Relaxed structures from a DFT study of interstitial H in amorphous In-Ga oxide (In:Ga = 1:1)

They can include metastable forms and reference structures, such as a clean host or a free molecule. Learned potentials proposed many of the starting structures, and made any amorphous part.

A periodic cell (Ga36HIn36O108, charge +1), relaxed in HSE06:
181
Lattice="13.3057 0 0 0 13.3057 0 0 0 13.3057" pbc="T T T"
O 2.406 2.65 0.008
In 10.975 12.894 0.009
In 8.741 6.204 0.086
O 11.591 10.835 0.075
O 10.245 7.676 0.293
H 3.044 5.412 0.418
O 5.25 2.645 0.537
In 0.512 1.59 0.558
O 2.236 5.901 0.615
O 8.039 4.191 0.719
In 6.001 8.292 0.719
Ga 11.841 4.091 0.827
O 6.635 6.255 0.828
O 6.005 10.378 0.884
Ga 9.167 2.772 1.06
In 2.917 7.776 1.128
O 12.698 5.659 1.236
Ga 7.882 0.03 1.291
Ga 2.212 11.063 1.323
Ga 3.591 2.747 1.433
O 9.432 12.44 1.41
O 12.054 0.587 1.465
In 12.858 9.662 1.516
O 1.77 9.293 1.637
O 9.327 9.616 1.813
O 8.023 1.708 1.979
O 0 3.191 1.954
O 10.546 3.546 1.964
O 0.52 11.395 2.037
In 1.102 4.969 2.208
O 1.256 0.737 2.328
O 4.585 7.917 2.315
O 6.421 13.006 2.317
O 9.201 6.283 2.385
Ga 9.896 8 2.508
O 3.462 11.815 2.469
O 4.029 1.398 2.591
O 2.924 4.031 2.558
In 7.165 5.291 2.629
O 11.791 8.223 2.616
Ga 9.702 11.176 2.711
Ga 12.761 12.707 2.657
In 6.079 1.811 2.821
In 5.537 11.216 2.857
O 5.617 3.902 3.051
Ga 2.807 0.138 3.158
O 11.417 11.408 3.32
O 1.071 6.704 3.392
In 13.171 2.053 3.722
O 8.293 3.905 3.747
O 6.232 9.382 3.722
In 10.181 4.665 3.768
Ga 12.616 7.143 3.854
Ga 4.093 4.374 3.974
O 8.353 11.316 3.962
O 12.018 5.443 4.145
Ga 5.123 7.79 4.083
O 6.569 6.606 4.244
O 12.68 0.148 4.333
O 9.294 8.483 4.284
O 3.749 6.146 4.404
Ga 7.81 9.62 4.602
O 6.848 1.536 4.747
O 11.488 2.926 4.82
O 2.379 0.339 4.891
O 1.041 3.26 4.901
O 5.775 12.119 4.865
Ga 2.111 6.72 4.96
In 7.707 13.001 5.048
Ga 11.497 12.056 5.153
Ga 7.661 3.084 5.256
O 3.982 3.294 5.45
O 12.094 7.959 5.438
O 10.053 13.293 5.381
O 1.579 8.428 5.549
O 9.104 5.649 5.628
O 4.45 8.363 5.741
Ga 10.445 8.707 5.734
Ga 10.597 1.677 5.842
Ga 7.301 5.987 5.8
O 10.509 10.527 5.844
In 12.916 4.44 5.858
O 3.011 11.13 5.937
In 2.404 2.09 6.097
O 6.599 4.297 6.136
O 1.022 5.98 6.235
Ga 2.966 9.385 6.207
O 9.032 2.566 6.326
O 7.832 9.718 6.416
O 12.763 11.8 6.473
In 4.64 12.264 6.512
In 1.426 12.501 6.504
In 0.155 7.814 7.045
O 0.798 1.167 7.095
O 7.876 12.812 7.119
In 4.846 3.991 7.224
O 11.605 5.473 7.2
Ga 9.86 5.961 7.244
O 3.267 0.259 7.331
O 9.741 7.83 7.289
In 9.242 11.274 7.268
O 6.85 6.866 7.383
O 11.255 2.021 7.578
O 3.778 5.72 7.652
In 4.671 7.533 7.727
O 0.269 3.894 7.956
Ga 7.662 8.674 7.958
O 2.914 8.802 8.005
O 3.127 3.017 8.098
Ga 13.011 2.106 8.17
O 12.277 9.127 8.202
Ga 12.54 11.042 8.233
O 1.157 11.087 8.172
In 9.455 2.769 8.362
O 5.581 11.867 8.353
O 5.847 9.023 8.478
In 2.121 4.876 8.638
O 9.08 4.883 8.6
O 10.823 11.736 8.595
Ga 6.937 13.226 8.675
O 5.495 1.174 8.833
Ga 12.347 5.403 8.881
O 0.573 6.499 8.861
O 8.834 9.975 8.872
O 5.985 4.175 9.022
O 7.902 1.697 9.114
In 3.425 1.16 9.181
In 10.452 8.471 9.25
Ga 2.085 9.947 9.222
In 7.246 5.778 9.426
Ga 5.27 10.46 9.457
O 8.177 7.691 9.628
Ga 6.332 2.545 9.705
O 13.016 1.382 9.843
O 11.03 6.517 9.777
O 3.535 10.656 10.144
O 12.103 4.128 10.196
O 7.797 12.654 10.206
O 2.857 6.528 10.309
In 9.633 11.465 10.335
O 12.992 11.586 10.276
O 9.887 2.753 10.461
O 5.776 6.944 10.515
Ga 1.192 7.225 10.515
O 1.051 9.027 10.468
O 2.284 13.243 10.516
O 1.793 3.922 10.661
Ga 0.44 13.191 10.671
In 10.056 4.868 10.775
O 4.159 2.133 10.96
Ga 7.003 8.31 10.951
O 10.778 9.568 11.002
O 6.213 9.977 10.958
In 8.57 1.095 11.298
In 11.566 1.854 11.308
O 10.426 13.241 11.295
Ga 0.177 4.345 11.401
O 8.028 5.295 11.438
O 6.826 2.501 11.501
Ga 4.25 6.582 11.47
Ga 3.192 11.912 11.508
O 0.192 6.166 11.649
In 12.769 10.076 11.614
Ga 3.174 3.433 11.769
O 4.856 12.52 11.967
O 4.41 4.818 12.178
O 8.701 11.085 12.196
O 13.021 0.46 12.293
In 5.393 1.14 12.406
In 6.657 11.386 12.427
O 7.724 8.232 12.647
O 12.722 3.199 12.664
In 6.407 4.268 12.745
O 10.681 5.148 12.768
O 4.261 7.82 12.828
O 7.242 0.137 12.865
O 2.114 11.421 12.853
O 9.862 1.743 13.004
In 12.058 6.862 13.016
O 13.107 8.619 13.033
In 9.703 9.562 13.003

A periodic cell (Ga36HIn36O108, charge +1), relaxed in r2SCAN:
181
Lattice="13.3057 0 0 0 13.3057 0 0 0 13.3057" pbc="T T T"
O 13.113 8.789 0.02
O 11.514 10.967 0.043
In 10.943 13.031 0.023
In 8.787 6.199 0.104
O 10.266 7.699 0.24
In 0.578 1.604 0.51
O 2.163 5.675 0.489
O 5.275 2.726 0.56
H 1.291 8.934 0.596
O 8.07 4.19 0.742
In 6.051 8.334 0.708
Ga 11.822 4.085 0.846
O 6.679 6.28 0.824
O 6.103 10.417 0.865
Ga 9.174 2.765 1.109
In 3.143 7.278 1.099
O 2.123 9.097 1.132
Ga 2.234 10.967 1.228
Ga 7.845 0.03 1.315
Ga 3.597 2.808 1.425
O 12.604 5.654 1.395
O 9.423 12.49 1.44
O 12.141 0.574 1.523
In 12.296 9.884 1.702
O 9.459 9.625 1.805
O 0.032 3.137 1.94
O 8.018 1.707 2.016
O 10.579 3.482 2.034
O 1.378 0.46 2.111
In 1.146 4.958 2.133
O 0.601 11.11 2.131
O 4.647 7.9 2.325
O 9.191 6.263 2.391
O 3.488 11.691 2.397
O 6.441 12.997 2.411
O 4.053 1.35 2.475
In 7.158 5.299 2.637
Ga 9.829 7.976 2.588
Ga 13.101 12.701 2.564
O 2.881 3.925 2.672
O 11.707 8.129 2.66
Ga 9.657 11.22 2.724
In 6.064 1.84 2.813
In 5.547 11.165 2.837
Ga 2.9 0.057 3.085
O 5.6 3.925 3.059
O 11.444 11.311 3.22
O 1.075 6.662 3.435
In 12.914 2.066 3.678
O 6.243 9.346 3.72
O 8.258 3.877 3.761
In 10.154 4.632 3.828
Ga 12.617 7.074 3.852
Ga 4.088 4.364 4.008
O 8.32 11.306 3.963
Ga 5.125 7.762 4.122
O 12.002 5.393 4.209
O 12.79 0.06 4.26
O 6.595 6.607 4.266
O 9.249 8.458 4.33
O 3.763 6.152 4.38
Ga 7.785 9.616 4.641
O 2.475 0.273 4.824
O 6.751 1.541 4.775
O 11.354 2.889 4.856
O 0.932 3.175 4.858
O 5.727 12.057 4.863
Ga 2.125 6.691 4.99
In 7.614 12.994 5.022
Ga 11.562 12.021 5.072
Ga 7.608 3.072 5.275
O 12.111 7.94 5.433
O 10.097 13.23 5.363
O 3.965 3.265 5.463
O 9.112 5.628 5.644
O 1.596 8.393 5.589
Ga 10.472 8.709 5.737
Ga 7.305 5.988 5.83
O 4.482 8.326 5.798
O 10.517 10.529 5.773
Ga 10.515 1.621 5.908
In 12.927 4.421 5.886
O 2.998 11.084 5.944
In 2.352 2.055 6.019
O 6.576 4.306 6.156
O 1.099 5.91 6.306
Ga 2.998 9.34 6.258
O 8.941 2.495 6.367
O 7.834 9.795 6.437
O 12.786 11.712 6.417
In 4.587 12.293 6.5
In 1.415 12.467 6.452
O 0.699 1.137 6.978
In 0.151 7.783 7.065
O 7.87 12.866 7.106
O 11.641 5.549 7.201
In 9.285 11.345 7.217
O 3.182 0.266 7.319
In 4.833 3.934 7.259
Ga 9.881 5.996 7.25
O 9.735 7.865 7.288
O 6.889 6.895 7.403
O 11.196 2.012 7.618
O 3.8 5.713 7.636
In 4.7 7.519 7.858
O 0.211 3.875 7.968
Ga 7.692 8.726 7.96
Ga 12.985 2.072 8.127
O 3.046 3.019 8.076
O 2.912 8.794 8.069
O 12.276 9.136 8.203
Ga 12.55 11.043 8.232
O 1.155 11.118 8.204
In 9.389 2.795 8.393
O 5.868 9.107 8.433
O 5.528 11.945 8.364
In 2.096 4.908 8.582
O 9.093 4.911 8.591
O 10.862 11.813 8.557
O 5.454 1.266 8.707
Ga 6.91 13.278 8.663
Ga 12.34 5.387 8.901
O 0.558 6.507 8.893
O 8.879 10.04 8.86
O 5.991 4.194 9.036
In 3.387 1.187 9.168
O 7.854 1.706 9.176
In 10.465 8.498 9.275
Ga 2.065 9.962 9.258
In 7.275 5.797 9.403
Ga 5.254 10.508 9.44
O 8.215 7.742 9.629
O 13.035 1.387 9.809
Ga 6.235 2.561 9.763
O 11.026 6.525 9.766
O 3.523 10.686 10.159
O 7.715 12.652 10.226
O 12.129 4.15 10.266
O 2.871 6.581 10.268
O 5.748 7.02 10.337
In 9.66 11.524 10.315
O 12.963 11.592 10.298
O 9.859 2.812 10.489
Ga 1.206 7.253 10.531
O 1.04 9.06 10.546
O 2.26 13.29 10.528
O 1.797 3.994 10.673
Ga 0.413 13.196 10.666
In 10.078 4.918 10.817
O 4.195 2.193 10.914
Ga 6.988 8.344 10.911
O 6.189 10.004 10.944
O 10.822 9.598 11.029
O 10.407 0.014 11.248
In 8.545 1.127 11.303
In 11.593 1.939 11.258
O 8.034 5.344 11.442
Ga 4.293 6.571 11.399
O 6.825 2.509 11.533
Ga 0.215 4.44 11.473
Ga 3.147 11.945 11.508
O 0.151 6.274 11.691
In 12.812 10.146 11.73
Ga 3.199 3.518 11.769
O 4.54 4.812 11.993
O 4.802 12.554 12.01
O 8.721 11.167 12.191
O 12.974 0.5 12.277
In 6.665 11.454 12.356
In 5.339 1.186 12.451
O 7.745 8.267 12.599
O 12.761 3.241 12.687
In 6.446 4.3 12.742
O 10.706 5.142 12.827
O 4.403 7.758 12.78
O 1.969 11.471 12.797
O 7.209 0.18 12.896
In 9.631 9.552 12.928
O 9.891 1.749 13.047
In 12.144 6.935 13.185
O 2.474 2.594 13.266

A periodic cell (Ga36HIn36O108, charge +1), relaxed in HSE06:
181
Lattice="13.3057 0 0 0 13.3057 0 0 0 13.3057" pbc="T T T"
O 2.446 2.622 0
O 13.099 8.802 0.016
O 11.494 10.957 0.042
In 10.928 13.016 0.031
In 8.778 6.193 0.102
O 10.255 7.691 0.213
In 0.565 1.614 0.521
O 5.259 2.692 0.536
O 2.162 5.726 0.498
H 1.286 8.959 0.602
O 8.05 4.189 0.726
In 6.052 8.322 0.708
Ga 11.801 4.095 0.833
O 6.697 6.291 0.844
O 6.093 10.398 0.882
Ga 9.154 2.766 1.094
In 3.139 7.319 1.104
O 2.112 9.12 1.135
Ga 2.233 10.989 1.241
Ga 7.831 0.039 1.296
Ga 3.603 2.8 1.437
O 12.603 5.649 1.37
O 9.402 12.489 1.435
O 12.143 0.555 1.486
In 12.289 9.894 1.698
O 9.451 9.621 1.8
O 7.991 1.713 1.995
O 0.024 3.141 1.952
O 10.554 3.497 2.009
O 1.374 0.465 2.11
In 1.146 4.966 2.098
O 0.585 11.122 2.121
O 4.649 7.904 2.326
O 9.189 6.269 2.39
O 3.482 11.702 2.424
O 6.419 12.997 2.374
O 4.045 1.37 2.524
In 7.148 5.297 2.639
Ga 9.822 7.979 2.593
O 11.699 8.138 2.649
Ga 13.096 12.715 2.557
O 2.878 3.943 2.658
Ga 9.647 11.218 2.714
In 6.061 1.827 2.828
In 5.545 11.18 2.845
Ga 2.886 0.068 3.101
O 5.592 3.915 3.054
O 11.428 11.311 3.221
O 1.053 6.663 3.407
In 12.931 2.084 3.697
O 6.227 9.371 3.747
O 8.256 3.896 3.766
In 10.15 4.631 3.813
Ga 12.601 7.075 3.844
Ga 4.077 4.37 4
O 8.323 11.313 3.969
Ga 5.126 7.769 4.118
O 12.757 0.086 4.233
O 11.978 5.403 4.212
O 6.582 6.602 4.267
O 9.245 8.477 4.328
O 3.744 6.157 4.381
Ga 7.781 9.629 4.649
O 2.429 0.287 4.831
O 6.8 1.536 4.761
O 11.348 2.894 4.828
O 0.918 3.161 4.908
O 5.742 12.089 4.87
Ga 2.101 6.713 4.954
In 7.64 12.991 5.042
Ga 11.556 12.033 5.067
Ga 7.621 3.079 5.279
O 12.101 7.944 5.422
O 10.099 13.247 5.354
O 3.942 3.295 5.473
O 1.594 8.416 5.569
O 9.1 5.627 5.654
Ga 10.466 8.711 5.737
Ga 7.298 5.982 5.828
O 4.467 8.333 5.788
O 10.526 10.532 5.792
Ga 10.52 1.636 5.89
In 12.927 4.442 5.885
In 2.367 2.054 6.035
O 3.013 11.1 5.97
O 6.562 4.302 6.141
O 1.047 5.959 6.256
Ga 2.987 9.353 6.251
O 8.957 2.511 6.37
O 7.844 9.774 6.446
O 12.796 11.744 6.405
In 4.615 12.277 6.515
In 1.435 12.478 6.476
O 0.761 1.134 7.041
In 0.153 7.794 7.038
O 7.894 12.835 7.109
In 4.82 3.981 7.25
O 11.62 5.491 7.209
In 9.293 11.314 7.239
O 3.243 0.283 7.312
Ga 9.875 5.985 7.257
O 9.751 7.852 7.287
O 6.872 6.886 7.398
O 11.226 2.03 7.589
O 3.781 5.725 7.678
In 4.689 7.529 7.816
O 0.249 3.885 7.971
Ga 7.685 8.713 7.971
Ga 13.006 2.089 8.133
O 3.088 3.027 8.106
O 2.912 8.806 8.058
O 12.286 9.128 8.184
Ga 12.552 11.036 8.202
O 1.148 11.109 8.194
In 9.437 2.801 8.388
O 5.567 11.907 8.352
O 5.861 9.078 8.453
O 9.085 4.901 8.598
O 10.869 11.779 8.57
In 2.114 4.886 8.66
Ga 6.941 13.248 8.667
O 5.489 1.204 8.805
Ga 12.351 5.397 8.894
O 0.572 6.503 8.883
O 8.892 10.016 8.865
O 6.011 4.182 9.011
O 7.903 1.706 9.143
In 3.415 1.188 9.174
In 10.475 8.494 9.263
Ga 2.059 9.961 9.256
In 7.271 5.795 9.412
Ga 5.252 10.492 9.445
O 8.197 7.732 9.625
Ga 6.316 2.557 9.717
O 11.015 6.521 9.744
O 13.018 1.379 9.804
O 3.52 10.686 10.149
O 7.788 12.659 10.202
O 12.132 4.166 10.255
O 2.857 6.564 10.307
In 9.671 11.508 10.326
O 12.995 11.588 10.318
O 5.757 6.994 10.377
O 9.89 2.8 10.486
Ga 1.196 7.251 10.529
O 1.036 9.055 10.538
O 2.271 13.273 10.497
O 1.789 4.001 10.71
Ga 0.427 13.202 10.665
In 10.084 4.912 10.811
Ga 6.979 8.335 10.915
O 6.192 10.003 10.945
O 4.142 2.163 10.956
O 10.82 9.589 11.019
In 8.565 1.112 11.294
In 11.603 1.918 11.266
O 10.421 13.299 11.272
O 8.041 5.326 11.437
Ga 4.293 6.556 11.42
O 6.831 2.493 11.504
Ga 0.193 4.449 11.479
Ga 3.16 11.949 11.501
O 0.127 6.283 11.688
In 12.79 10.138 11.72
Ga 3.19 3.502 11.8
O 4.542 4.795 12.009
O 4.821 12.54 11.998
O 8.7 11.13 12.176
O 13.002 0.527 12.268
In 5.352 1.173 12.412
In 6.654 11.423 12.388
O 7.732 8.264 12.6
O 12.74 3.248 12.688
In 6.446 4.267 12.723
O 10.691 5.148 12.815
O 4.406 7.752 12.793
O 2.015 11.498 12.815
O 7.21 0.159 12.871
In 9.623 9.54 12.928
O 9.861 1.736 13.043
In 12.138 6.948 13.189

A periodic cell (Ga36HIn36O108, charge +1), relaxed in r2SCAN:
181
Lattice="13.3057 0 0 0 13.3057 0 0 0 13.3057" pbc="T T T"
O 2.398 2.697 0.038
In 11.036 12.988 0.002
In 8.72 6.239 0.079
O 11.53 10.887 0.1
O 10.227 7.714 0.321
O 2.33 6.08 0.386
O 5.305 2.636 0.527
In 0.533 1.633 0.566
O 8.041 4.198 0.697
Ga 11.857 4.139 0.833
O 6.583 6.261 0.818
In 5.964 8.333 0.818
O 5.998 10.439 0.821
Ga 9.197 2.799 1.052
Ga 7.911 0.032 1.251
O 12.707 5.718 1.257
Ga 2.211 11.089 1.307
Ga 3.653 2.819 1.415
In 2.764 7.84 1.371
O 9.486 12.484 1.386
O 12.054 0.714 1.523
In 12.803 9.784 1.6
O 9.347 9.625 1.838
O 0.494 11.588 1.805
O 0.056 3.273 1.915
In 1.256 5.035 1.905
O 1.68 9.409 1.887
O 8.073 1.705 1.964
O 10.577 3.562 1.972
O 6.477 13.003 2.32
O 1.27 0.806 2.392
O 9.223 6.271 2.361
O 4.515 7.989 2.416
O 3.491 11.85 2.408
O 2.992 4.112 2.54
Ga 9.952 7.98 2.478
O 4.033 1.451 2.591
In 7.197 5.255 2.578
O 11.839 8.207 2.605
Ga 9.78 11.208 2.659
Ga 12.805 12.797 2.671
In 6.106 1.807 2.758
In 5.57 11.193 2.798
O 5.648 3.884 3.046
Ga 2.845 0.156 3.139
O 1.216 6.68 3.317
O 11.515 11.376 3.273
O 6.408 9.303 3.51
In 13.155 2.116 3.672
O 8.309 3.877 3.726
In 10.201 4.681 3.783
Ga 12.741 7.132 3.796
O 8.436 11.316 3.915
Ga 4.149 4.376 3.982
Ga 5.222 7.76 4.067
O 12.054 5.484 4.16
O 6.672 6.601 4.191
O 9.436 8.435 4.289
O 12.698 0.178 4.369
Ga 7.956 9.582 4.442
O 3.905 6.15 4.509
O 6.799 1.504 4.729
O 11.478 2.95 4.787
O 5.804 12.025 4.809
O 2.573 0.172 4.924
O 1.072 3.183 4.941
Ga 2.199 6.628 4.938
In 7.728 12.989 4.968
Ga 11.513 12.04 5.133
Ga 7.639 3.044 5.217
O 10.059 13.28 5.272
O 12.361 8.037 5.394
O 3.964 3.351 5.484
O 1.898 8.347 5.545
O 9.16 5.627 5.587
Ga 7.353 5.919 5.745
Ga 10.662 8.683 5.706
Ga 10.592 1.655 5.775
In 12.936 4.425 5.825
O 4.858 8.5 5.761
O 10.47 10.509 5.792
In 2.455 2.004 6.087
O 6.593 4.272 6.1
O 9.036 2.554 6.269
O 1.116 5.912 6.252
O 7.632 9.694 6.274
O 3.103 10.944 6.297
Ga 3.246 9.169 6.447
O 12.81 11.659 6.388
In 4.665 12.281 6.447
In 1.478 12.398 6.527
Ga 6.343 8.596 6.935
O 0.818 1.059 7.062
In 0.396 7.857 7.079
O 7.883 12.783 7.056
In 4.828 4.13 7.24
O 11.606 5.393 7.185
Ga 9.897 6.017 7.197
O 9.977 7.854 7.241
In 9.127 11.145 7.203
O 3.306 0.234 7.349
O 6.867 6.846 7.276
O 11.237 1.928 7.529
O 0.202 3.783 7.9
O 3.686 5.76 7.91
Ga 12.992 1.984 8.102
O 3.147 2.956 8.065
O 2.522 8.599 8.153
O 12.367 9.114 8.195
Ga 12.491 11.021 8.189
In 9.484 2.83 8.297
O 1.079 11.269 8.325
O 5.673 11.836 8.287
O 5.248 9.005 8.354
In 1.989 4.701 8.493
O 10.768 11.685 8.485
O 9.092 4.951 8.559
Ga 6.985 13.239 8.64
O 5.519 1.149 8.893
Ga 12.316 5.383 8.868
O 0.6 6.421 8.894
O 7.931 1.711 9.003
O 6.046 4.242 8.98
O 8.852 10.045 8.957
In 4.14 7.357 9.13
H 8.207 9.326 9.126
In 3.436 1.122 9.202
In 10.463 8.432 9.247
In 7.287 5.937 9.335
Ga 1.942 10.008 9.268
Ga 5.22 10.517 9.428
Ga 6.397 2.591 9.611
O 13.03 1.376 9.821
O 11.083 6.505 9.803
O 8.317 7.75 9.819
O 3.483 10.629 10.117
O 12.103 4.097 10.19
O 7.844 12.679 10.179
In 9.749 11.533 10.349
O 12.81 11.633 10.342
O 9.854 2.801 10.421
O 5.745 6.995 10.437
Ga 1.062 7.276 10.531
O 0.924 9.078 10.506
O 2.249 13.215 10.538
O 1.798 4.019 10.648
O 2.833 6.811 10.676
Ga 0.402 13.172 10.67
In 10.025 4.911 10.78
O 6.258 9.976 10.833
O 4.087 2.099 10.978
Ga 6.998 8.273 11.015
O 10.777 9.566 11.004
O 10.46 0.013 11.26
In 8.581 1.133 11.266
In 11.581 1.942 11.266
O 6.828 2.523 11.429
Ga 0.164 4.39 11.393
O 7.997 5.347 11.433
Ga 3.183 11.889 11.5
O 0.126 6.199 11.669
In 12.742 10.12 11.7
Ga 3.136 3.418 11.765
O 4.869 12.514 11.858
O 4.407 4.751 12.139
O 8.721 11.148 12.176
O 13.016 0.493 12.311
In 5.405 1.151 12.347
Ga 3.627 6.414 12.311
In 6.67 11.399 12.336
O 12.741 3.242 12.662
In 6.421 4.307 12.667
O 7.684 8.29 12.727
O 7.25 0.162 12.833
O 10.681 5.182 12.779
O 2.124 11.305 12.813
O 9.9 1.791 12.979
O 4.188 7.986 13.019
In 9.658 9.592 13.001
In 12.051 6.937 13.056
O 13.133 8.68 13.135

A periodic cell (Ga36HIn36O108, charge +1), relaxed in HSE06:
181
Lattice="13.3057 0 0 0 13.3057 0 0 0 13.3057" pbc="T T T"
In 11.036 12.971 0.004
O 2.394 2.693 0.051
In 8.709 6.241 0.076
O 11.54 10.884 0.093
O 10.213 7.71 0.298
O 2.351 6.08 0.398
O 5.289 2.62 0.505
In 0.53 1.632 0.574
O 8.031 4.206 0.686
Ga 11.856 4.132 0.831
O 6.602 6.271 0.837
In 5.973 8.325 0.806
O 6.002 10.424 0.844
Ga 9.184 2.807 1.039
Ga 7.9 0.045 1.234
O 12.717 5.703 1.231
Ga 2.21 11.102 1.329
Ga 3.656 2.81 1.421
In 2.811 7.835 1.358
O 9.467 12.482 1.367
O 12.061 0.682 1.496
In 12.824 9.758 1.565
O 1.698 9.39 1.803
O 9.36 9.632 1.828
O 8.048 1.718 1.937
O 0.057 3.27 1.921
In 1.259 5.039 1.897
O 0.496 11.537 1.904
O 10.562 3.573 1.956
O 6.461 13.009 2.289
O 1.266 0.797 2.381
O 9.224 6.284 2.362
O 4.54 7.992 2.413
O 3.488 11.848 2.442
O 2.982 4.104 2.539
Ga 9.948 7.991 2.481
O 4.033 1.451 2.605
In 7.186 5.257 2.581
O 11.839 8.213 2.59
Ga 9.763 11.22 2.654
Ga 12.785 12.791 2.679
In 6.103 1.797 2.772
In 5.575 11.211 2.813
O 5.639 3.877 3.041
Ga 2.836 0.161 3.149
O 1.194 6.679 3.306
O 11.474 11.415 3.294
O 6.39 9.337 3.552
In 13.175 2.122 3.68
O 8.306 3.9 3.728
In 10.195 4.692 3.768
Ga 12.728 7.138 3.795
O 8.428 11.332 3.918
Ga 4.141 4.378 3.98
Ga 5.228 7.775 4.072
O 12.027 5.501 4.167
O 6.659 6.598 4.193
O 9.432 8.465 4.287
O 12.666 0.213 4.354
O 3.88 6.155 4.49
Ga 7.95 9.605 4.461
O 6.845 1.509 4.713
O 11.484 2.965 4.771
O 5.81 12.068 4.819
O 2.511 0.199 4.922
Ga 2.181 6.646 4.918
O 1.055 3.175 4.973
In 7.746 12.995 4.996
Ga 11.492 12.064 5.137
Ga 7.65 3.058 5.219
O 10.049 0.001 5.286
O 12.35 8.056 5.38
O 3.947 3.369 5.493
O 1.897 8.359 5.547
O 9.149 5.633 5.594
Ga 7.345 5.918 5.745
Ga 10.655 8.695 5.706
Ga 10.599 1.682 5.763
In 12.929 4.437 5.822
O 4.85 8.492 5.774
O 10.463 10.519 5.817
In 2.458 2.007 6.097
O 6.578 4.272 6.088
O 1.068 5.95 6.21
O 9.048 2.58 6.27
O 7.626 9.688 6.29
O 3.118 10.952 6.291
Ga 3.24 9.177 6.45
O 12.806 11.698 6.378
In 4.693 12.254 6.474
In 1.49 12.406 6.531
Ga 6.336 8.591 6.947
O 0.862 1.056 7.119
In 0.388 7.859 7.055
O 7.886 12.753 7.067
In 4.821 4.138 7.239
O 11.597 5.361 7.194
Ga 9.899 6.008 7.198
O 9.999 7.843 7.241
In 9.128 11.127 7.233
O 3.35 0.241 7.329
O 6.861 6.843 7.274
O 11.252 1.948 7.514
O 0.224 3.786 7.901
O 3.665 5.735 7.94
Ga 12.999 1.991 8.106
O 3.166 2.947 8.078
O 2.536 8.605 8.156
O 12.377 9.105 8.176
Ga 12.493 11.012 8.152
In 9.502 2.831 8.295
O 1.076 11.235 8.288
O 5.68 11.828 8.31
O 5.243 9 8.366
O 10.776 11.656 8.505
In 1.997 4.663 8.553
O 9.092 4.945 8.563
Ga 7.001 13.237 8.648
O 5.541 1.131 8.936
Ga 12.321 5.388 8.868
O 0.609 6.409 8.893
O 7.944 1.725 8.978
O 6.059 4.235 8.961
O 8.862 10.022 8.968
In 4.13 7.35 9.123
H 8.242 9.282 9.143
In 3.459 1.113 9.188
In 10.475 8.425 9.241
In 7.289 5.936 9.332
Ga 1.935 10.006 9.271
Ga 5.208 10.508 9.443
Ga 6.422 2.593 9.597
O 13.007 1.375 9.822
O 11.072 6.5 9.792
O 8.301 7.753 9.807
O 3.469 10.64 10.124
O 12.108 4.108 10.188
O 7.902 12.699 10.158
O 9.873 2.79 10.415
O 5.744 6.992 10.409
In 9.748 11.524 10.356
O 12.869 11.631 10.352
Ga 1.062 7.267 10.525
O 0.922 9.067 10.501
O 2.26 13.218 10.511
O 1.8 4.021 10.681
O 2.835 6.816 10.681
Ga 0.414 13.19 10.675
In 10.027 4.902 10.777
O 6.24 9.974 10.848
O 4.073 2.076 10.988
Ga 6.986 8.271 11.006
O 10.776 9.566 10.991
In 8.595 1.128 11.265
In 11.581 1.928 11.278
O 10.467 13.299 11.288
O 6.835 2.515 11.418
Ga 0.154 4.392 11.4
O 8 5.339 11.428
Ga 3.184 11.909 11.504
O 0.12 6.2 11.667
In 12.726 10.113 11.673
Ga 3.143 3.398 11.784
O 4.877 12.506 11.871
O 4.416 4.739 12.14
O 8.697 11.105 12.156
O 13.032 0.517 12.307
In 5.415 1.142 12.329
Ga 3.629 6.398 12.305
In 6.657 11.374 12.368
O 12.729 3.242 12.663
In 6.427 4.285 12.656
O 7.668 8.277 12.715
O 7.251 0.145 12.812
O 10.672 5.186 12.767
O 2.14 11.387 12.85
O 9.883 1.797 12.969
O 4.213 7.959 13.014
In 9.666 9.59 12.999
In 12.035 6.924 13.051
O 13.091 8.674 13.102
